Relaxed structures from a DFT study of CH3NCH adsorbed on Ni(111)

They can include metastable forms and reference structures, such as a clean host or a free molecule. Learned potentials proposed many of the starting structures, and made any amorphous part.

A slab (C2H4NNi64, net moment 38.6 μB), relaxed in rev-vdW-DF2 with the first 32 atoms held:
71
Lattice="9.8909 0 0 -4.9455 8.5658 0 0 0 22.5" pbc="T T F"
Ni 0 0 6
Ni 2.473 0 6
Ni 4.946 0 6
Ni 7.418 0 6
Ni -1.236 2.141 6
Ni 1.236 2.141 6
Ni 3.709 2.141 6
Ni 6.182 2.141 6
Ni -2.473 4.283 6
Ni 0 4.283 6
Ni 2.473 4.283 6
Ni 4.946 4.283 6
Ni -3.709 6.424 6
Ni -1.236 6.424 6
Ni 1.236 6.424 6
Ni 3.709 6.424 6
Ni 0 1.428 8.019
Ni 2.473 1.428 8.019
Ni 4.946 1.428 8.019
Ni 7.418 1.428 8.019
Ni -1.236 3.569 8.019
Ni 1.236 3.569 8.019
Ni 3.709 3.569 8.019
Ni 6.182 3.569 8.019
Ni -2.473 5.71 8.019
Ni 0 5.71 8.019
Ni 2.473 5.71 8.019
Ni 4.946 5.71 8.019
Ni -3.709 7.852 8.019
Ni -1.236 7.852 8.019
Ni 1.236 7.852 8.019
Ni 3.709 7.852 8.019
Ni 1.239 0.714 10.025
Ni 3.711 0.717 10.035
Ni 6.192 0.717 10.036
Ni 8.664 0.713 10.024
Ni 4.951 2.837 10.036
Ni 7.419 2.845 10.049
Ni 0.006 2.862 10.02
Ni -1.232 5.002 10.023
Ni 1.241 5.001 10.022
Ni 3.721 4.982 10.036
Ni 6.18 4.98 10.035
Ni -2.469 7.131 10.024
Ni 2.481 7.13 10.024
Ni 4.951 7.128 10.029
Ni 2.484 2.846 10.051
Ni 0.006 7.167 10.053
Ni -1.183 2.134 12.026
Ni 1.199 2.138 12.025
Ni -2.425 4.303 12.02
Ni 0.006 4.294 12.024
Ni 2.438 4.305 12.019
Ni -1.228 6.434 12.023
Ni 1.244 6.434 12.022
Ni 3.724 6.4 12.024
Ni 6.184 6.399 12.024
Ni -2.513 8.531 12.008
Ni 2.53 8.53 12.008
Ni 4.954 8.543 12.031
Ni 4.956 0.022 12.078
Ni 3.582 2.137 12.12
Ni 6.325 2.138 12.118
Ni 4.954 4.234 12.082
C 4.96 2.844 13.408
N 4.947 1.476 13.48
H 4.963 3.371 14.379
H -0.031 8.319 14.71
C 4.941 0.843 14.819
H 5.853 1.135 15.36
H 4.05 1.177 15.372

A slab (C2H4NNi64, net moment 38.6 μB), relaxed in rev-vdW-DF2 with the first 32 atoms held:
71
Lattice="9.8909 0 0 -4.9455 8.5658 0 0 0 22.5" pbc="T T F"
Ni 0 0 6
Ni 2.473 0 6
Ni 4.946 0 6
Ni 7.418 0 6
Ni -1.236 2.141 6
Ni 1.236 2.141 6
Ni 3.709 2.141 6
Ni 6.182 2.141 6
Ni -2.473 4.283 6
Ni 0 4.283 6
Ni 2.473 4.283 6
Ni 4.946 4.283 6
Ni -3.709 6.424 6
Ni -1.236 6.424 6
Ni 1.236 6.424 6
Ni 3.709 6.424 6
Ni 0 1.428 8.019
Ni 2.473 1.428 8.019
Ni 4.946 1.428 8.019
Ni 7.418 1.428 8.019
Ni -1.236 3.569 8.019
Ni 1.236 3.569 8.019
Ni 3.709 3.569 8.019
Ni 6.182 3.569 8.019
Ni -2.473 5.71 8.019
Ni 0 5.71 8.019
Ni 2.473 5.71 8.019
Ni 4.946 5.71 8.019
Ni -3.709 7.852 8.019
Ni -1.236 7.852 8.019
Ni 1.236 7.852 8.019
Ni 3.709 7.852 8.019
Ni 1.236 0.724 10.034
Ni 3.713 0.705 10.027
Ni 6.187 0.707 10.03
Ni 8.656 0.709 10.03
Ni 2.479 2.847 10.023
Ni 4.95 2.853 10.028
Ni 7.423 2.853 10.028
Ni -1.224 4.987 10.04
Ni 1.243 4.99 10.035
Ni 3.71 4.991 10.032
Ni 6.186 4.997 10.027
Ni -2.471 7.137 10.019
Ni 0.012 7.128 10.037
Ni 4.941 7.138 10.026
Ni 0.003 2.871 10.056
Ni 2.458 7.121 10.062
Ni 0.005 0.003 12.029
Ni 2.471 0.004 12.024
Ni 4.95 0.004 12.023
Ni 1.251 2.128 12.044
Ni 3.743 2.113 12.022
Ni 6.193 2.133 12.032
Ni 8.645 2.123 12.026
Ni 4.973 4.275 12.027
Ni 7.403 4.276 12.021
Ni -3.71 6.427 12.025
Ni 3.739 6.423 12.022
Ni -1.283 6.451 11.99
Ni 2.481 8.564 12.033
Ni 2.555 4.238 12.06
Ni -0.033 4.265 12.135
Ni 1.25 6.435 12.135
C 1.421 4.19 13.538
N 0.746 5.355 13.635
H 1.493 3.555 14.436
H -0.719 6.462 14.663
C 0.121 5.792 14.889
H -0.241 4.921 15.458
H 0.864 6.344 15.484

A slab (C2H4NNi64, net moment 38.7 μB), relaxed in rev-vdW-DF2 with the first 32 atoms held:
71
Lattice="9.8909 0 0 -4.9455 8.5658 0 0 0 22.5" pbc="T T F"
Ni 0 0 6
Ni 2.473 0 6
Ni 4.946 0 6
Ni 7.418 0 6
Ni -1.236 2.141 6
Ni 1.236 2.141 6
Ni 3.709 2.141 6
Ni 6.182 2.141 6
Ni -2.473 4.283 6
Ni 0 4.283 6
Ni 2.473 4.283 6
Ni 4.946 4.283 6
Ni -3.709 6.424 6
Ni -1.236 6.424 6
Ni 1.236 6.424 6
Ni 3.709 6.424 6
Ni 0 1.428 8.019
Ni 2.473 1.428 8.019
Ni 4.946 1.428 8.019
Ni 7.418 1.428 8.019
Ni -1.236 3.569 8.019
Ni 1.236 3.569 8.019
Ni 3.709 3.569 8.019
Ni 6.182 3.569 8.019
Ni -2.473 5.71 8.019
Ni 0 5.71 8.019
Ni 2.473 5.71 8.019
Ni 4.946 5.71 8.019
Ni -3.709 7.852 8.019
Ni -1.236 7.852 8.019
Ni 1.236 7.852 8.019
Ni 3.709 7.852 8.019
Ni 1.236 0.71 10.03
Ni 3.712 0.707 10.02
Ni 8.653 0.712 10.032
Ni -0.004 2.856 10.027
Ni 2.471 2.857 10.021
Ni 4.952 2.856 10.041
Ni 7.416 2.854 10.04
Ni -1.233 4.993 10.022
Ni 1.241 4.999 10.024
Ni 6.182 4.984 10.035
Ni -2.474 7.126 10.031
Ni 0.005 7.14 10.022
Ni 2.475 7.139 10.028
Ni 4.948 7.131 10.034
Ni 6.186 0.737 10.061
Ni 3.729 4.984 10.068
Ni -1.221 2.128 12.021
Ni 1.223 2.133 12.027
Ni 3.649 2.108 11.988
Ni 0.007 4.284 12.021
Ni 2.442 4.282 12.024
Ni -1.217 6.436 12.016
Ni 1.235 6.425 12.028
Ni 3.688 6.437 12.03
Ni 6.175 6.43 12.039
Ni -0.01 8.549 12.023
Ni -2.484 8.551 12.024
Ni 2.472 8.562 12.031
Ni 4.944 8.558 12.032
Ni 6.163 2.109 12.139
Ni -2.417 4.321 12.062
Ni 4.887 4.292 12.157
N 5.672 3.188 13.648
C 6.369 4.334 13.556
H 6.448 4.97 14.453
H 4.164 2.13 14.664
C 5.03 2.763 14.898
H 5.751 2.172 15.484
H 4.706 3.641 15.478

A slab (C2H4NNi64, net moment 38.6 μB), relaxed in rev-vdW-DF2 with the first 32 atoms held:
71
Lattice="9.8909 0 0 -4.9455 8.5658 0 0 0 22.5" pbc="T T F"
Ni 0 0 6
Ni 2.473 0 6
Ni 4.946 0 6
Ni 7.418 0 6
Ni -1.236 2.141 6
Ni 1.236 2.141 6
Ni 3.709 2.141 6
Ni 6.182 2.141 6
Ni -2.473 4.283 6
Ni 0 4.283 6
Ni 2.473 4.283 6
Ni 4.946 4.283 6
Ni -3.709 6.424 6
Ni -1.236 6.424 6
Ni 1.236 6.424 6
Ni 3.709 6.424 6
Ni 0 1.428 8.019
Ni 2.473 1.428 8.019
Ni 4.946 1.428 8.019
Ni 7.418 1.428 8.019
Ni -1.236 3.569 8.019
Ni 1.236 3.569 8.019
Ni 3.709 3.569 8.019
Ni 6.182 3.569 8.019
Ni -2.473 5.71 8.019
Ni 0 5.71 8.019
Ni 2.473 5.71 8.019
Ni 4.946 5.71 8.019
Ni -3.709 7.852 8.019
Ni -1.236 7.852 8.019
Ni 1.236 7.852 8.019
Ni 3.709 7.852 8.019
Ni 1.233 0.706 10.02
Ni 3.718 0.713 10.04
Ni 6.176 0.711 10.043
Ni 8.638 0.698 10.039
Ni -0.004 2.848 10.02
Ni 2.471 2.848 10.021
Ni 4.948 2.854 10.028
Ni 7.425 2.855 10.027
Ni -1.223 5.011 10.042
Ni 1.247 4.997 10.04
Ni 3.716 4.99 10.027
Ni 6.194 4.997 10.028
Ni -2.449 7.133 10.042
Ni 0.018 7.143 10.035
Ni 2.474 7.125 10.043
Ni 4.955 7.135 10.026
Ni 2.433 0.024 12.009
Ni 1.229 2.13 12.022
Ni 8.648 2.125 12.021
Ni 3.696 2.174 12.023
Ni 6.192 2.187 12.022
Ni 0.011 4.226 12.009
Ni 2.506 4.244 12.024
Ni -2.451 4.293 12.024
Ni 4.97 4.287 12.031
Ni -3.683 6.424 12.023
Ni 3.763 6.395 12.021
Ni 4.935 8.556 12.021
Ni 4.891 0.105 12.119
Ni 1.309 6.31 12.12
Ni -1.187 6.444 12.091
Ni 2.452 8.544 12.085
C 1.246 7.846 13.415
N 0.061 7.168 13.501
H 1.71 8.119 14.38
H -1.455 6.364 14.739
C -0.481 6.856 14.843
H 0.215 6.184 15.365
H -0.6 7.791 15.411

A slab (C2H4NNi64, net moment 38.7 μB), relaxed in rev-vdW-DF2 with the first 32 atoms held:
71
Lattice="9.8909 0 0 -4.9455 8.5658 0 0 0 22.5" pbc="T T F"
Ni 0 0 6
Ni 2.473 0 6
Ni 4.946 0 6
Ni 7.418 0 6
Ni -1.236 2.141 6
Ni 1.236 2.141 6
Ni 3.709 2.141 6
Ni 6.182 2.141 6
Ni -2.473 4.283 6
Ni 0 4.283 6
Ni 2.473 4.283 6
Ni 4.946 4.283 6
Ni -3.709 6.424 6
Ni -1.236 6.424 6
Ni 1.236 6.424 6
Ni 3.709 6.424 6
Ni 0 1.428 8.019
Ni 2.473 1.428 8.019
Ni 4.946 1.428 8.019
Ni 7.418 1.428 8.019
Ni -1.236 3.569 8.019
Ni 1.236 3.569 8.019
Ni 3.709 3.569 8.019
Ni 6.182 3.569 8.019
Ni -2.473 5.71 8.019
Ni 0 5.71 8.019
Ni 2.473 5.71 8.019
Ni 4.946 5.71 8.019
Ni -3.709 7.852 8.019
Ni -1.236 7.852 8.019
Ni 1.236 7.852 8.019
Ni 3.709 7.852 8.019
Ni 1.245 0.702 10.034
Ni 6.186 0.715 10.024
Ni 8.661 0.709 10.023
Ni 0.01 2.844 10.03
Ni 2.48 2.847 10.034
Ni 4.952 2.856 10.029
Ni 7.421 2.856 10.021
Ni -1.228 4.989 10.02
Ni 1.248 4.992 10.031
Ni 3.721 4.995 10.032
Ni -2.468 7.138 10.041
Ni 0.012 7.138 10.021
Ni 2.487 7.139 10.028
Ni 4.958 7.138 10.039
Ni 3.698 0.699 10.067
Ni 6.189 5.019 10.061
Ni 7.423 0.002 12.021
Ni 1.254 2.148 12.038
Ni 6.192 2.14 12.027
Ni 3.74 2.153 12.031
Ni 8.645 2.152 12.016
Ni -2.449 4.263 12.022
Ni 0.025 4.268 12.024
Ni 2.489 4.274 12.032
Ni 4.959 4.278 12.031
Ni -1.164 6.389 11.99
Ni 1.263 6.415 12.028
Ni 3.707 6.413 12.019
Ni 0.043 8.56 12.025
Ni 9.85 0.039 12.063
Ni -3.676 6.39 12.135
Ni 2.541 0.008 12.155
C 1.068 0.044 13.557
N -3.191 7.458 13.65
H 0.993 0.679 14.456
H -1.685 6.399 14.672
C -2.557 7.027 14.901
H -3.28 6.429 15.478
H -2.241 7.902 15.49
